Relaxed crystal structures

PrRhGe3 (I4mm), relaxed in r2SCAN:
{"group": "I4mm", "cell": {"a": 4.415, "c": 10.049}, "sites": [["Pr", "2a", 0, 0, 0], ["Rh", "2a", 0, 0, 0.3401], ["Ge", "2a", 0, 0, 0.5786], ["Ge", "4b", 0, 0.5, 0.2375]]}

CaLaGe3 (Cmcm), relaxed in r2SCAN:
{"group": "Cmcm", "cell": {"a": 4.18, "b": 25.551, "c": 4.544}, "sites": [["Ca", "4c", 0, 0.7988, 0.25], ["La", "4c", 0, 0.4262, 0.25], ["Ge", "4c", 0, 0.0217, 0.25], ["Ge", "4c", 0, 0.1194, 0.25], ["Ge", "4c", 0, 0.6788, 0.25]]}

CaGe (Cmcm), relaxed in r2SCAN:
{"group": "Cmcm", "cell": {"a": 4.555, "b": 10.78, "c": 4.005}, "sites": [["Ca", "4c", 0, 0.1363, 0.25], ["Ge", "4c", 0, 0.4242, 0.25]]}

CaAcGe3 (Cmcm), relaxed in r2SCAN:
{"group": "Cmcm", "cell": {"a": 4.343, "b": 25.65, "c": 4.61}, "sites": [["Ca", "4c", 0, 0.7978, 0.25], ["Ac", "4c", 0, 0.4256, 0.25], ["Ge", "4c", 0, 0.023, 0.25], ["Ge", "4c", 0, 0.1222, 0.25], ["Ge", "4c", 0, 0.6786, 0.25]]}

CaYGe3 (Cmcm), relaxed in r2SCAN:
{"group": "Cmcm", "cell": {"a": 3.991, "b": 25.296, "c": 4.469}, "sites": [["Ca", "4c", 0, 0.7995, 0.25], ["Y", "4c", 0, 0.428, 0.25], ["Ge", "4c", 0, 0.0203, 0.25], ["Ge", "4c", 0, 0.1169, 0.25], ["Ge", "4c", 0, 0.679, 0.25]]}

CaThGe3 (Pmmn), relaxed in r2SCAN:
{"group": "Pmmn", "origin": 2, "cell": {"a": 4.294, "b": 3.99, "c": 13.894}, "sites": [["Ca", "2a", 0.25, 0.25, 0.4108], ["Th", "2b", 0.25, 0.75, 0.1713], ["Ge", "2a", 0.25, 0.25, -0.002], ["Ge", "2b", 0.25, 0.75, 0.7559], ["Ge", "2a", 0.25, 0.25, 0.6383]]}

CaThGe3 (Immm), relaxed in r2SCAN:
{"group": "Immm", "cell": {"a": 4.316, "b": 4.04, "c": 27.356}, "sites": [["Ca", "4i", 0, 0, 0.2043], ["Th", "4j", 0.5, 0, 0.4179], ["Ge", "2a", 0, 0, 0], ["Ge", "2c", 0.5, 0.5, 0], ["Ge", "4j", 0.5, 0, 0.1209], ["Ge", "4i", 0, 0, 0.3198]]}

CaYGe3 (Immm), relaxed in r2SCAN:
{"group": "Immm", "cell": {"a": 4.234, "b": 3.955, "c": 26.969}, "sites": [["Ca", "4i", 0, 0, 0.2037], ["Y", "4j", 0.5, 0, 0.4171], ["Ge", "2a", 0, 0, 0], ["Ge", "2c", 0.5, 0.5, 0], ["Ge", "4j", 0.5, 0, 0.1174], ["Ge", "4i", 0, 0, 0.3221]]}

CaThGe3 (Immm), relaxed in PBEsol:
{"group": "Immm", "cell": {"a": 4.275, "b": 4.031, "c": 26.815}, "sites": [["Ca", "4i", 0, 0, 0.2041], ["Th", "4j", 0.5, 0, 0.4167], ["Ge", "2a", 0, 0, 0], ["Ge", "2c", 0.5, 0.5, 0], ["Ge", "4j", 0.5, 0, 0.1175], ["Ge", "4i", 0, 0, 0.3212]]}

CaPaGe3 (Immm), relaxed in r2SCAN:
{"group": "Immm", "cell": {"a": 4.275, "b": 4.066, "c": 25.68}, "sites": [["Ca", "4i", 0, 0, 0.2024], ["Pa", "4j", 0.5, 0, 0.4193], ["Ge", "2a", 0, 0, 0], ["Ge", "2c", 0.5, 0.5, 0], ["Ge", "4j", 0.5, 0, 0.108], ["Ge", "4i", 0, 0, 0.326]]}

CaThGe3 (P-4m2), relaxed in r2SCAN:
{"group": "P-4m2", "cell": {"a": 4.16, "c": 13.746}, "sites": [["Ca", "2g", 0, 0.5, 0.4102], ["Th", "2e", 0, 0, 0.1658], ["Ge", "2g", 0, 0.5, 0.0012], ["Ge", "2f", 0.5, 0.5, 0.243], ["Ge", "2g", 0, 0.5, 0.6411]]}

CaThGe3 (Cmcm), relaxed in r2SCAN:
{"group": "Cmcm", "cell": {"a": 4.023, "b": 27.204, "c": 4.281}, "sites": [["Ca", "4c", 0, 0.7961, 0.25], ["Th", "4c", 0, 0.4259, 0.25], ["Ge", "4c", 0, 0.0249, 0.25], ["Ge", "4c", 0, 0.1218, 0.25], ["Ge", "4c", 0, 0.6806, 0.25]]}

CaThGe3 (Pmma), relaxed in r2SCAN:
{"group": "Pmma", "cell": {"a": 8.205, "b": 4.235, "c": 7.019}, "sites": [["Ca", "2e", 0.25, 0, 0.016], ["Th", "2c", 0, 0, 0.5], ["Ge", "2f", 0.25, 0.5, 0.3573], ["Ge", "4j", 0.9742, 0.5, 0.1797]]}
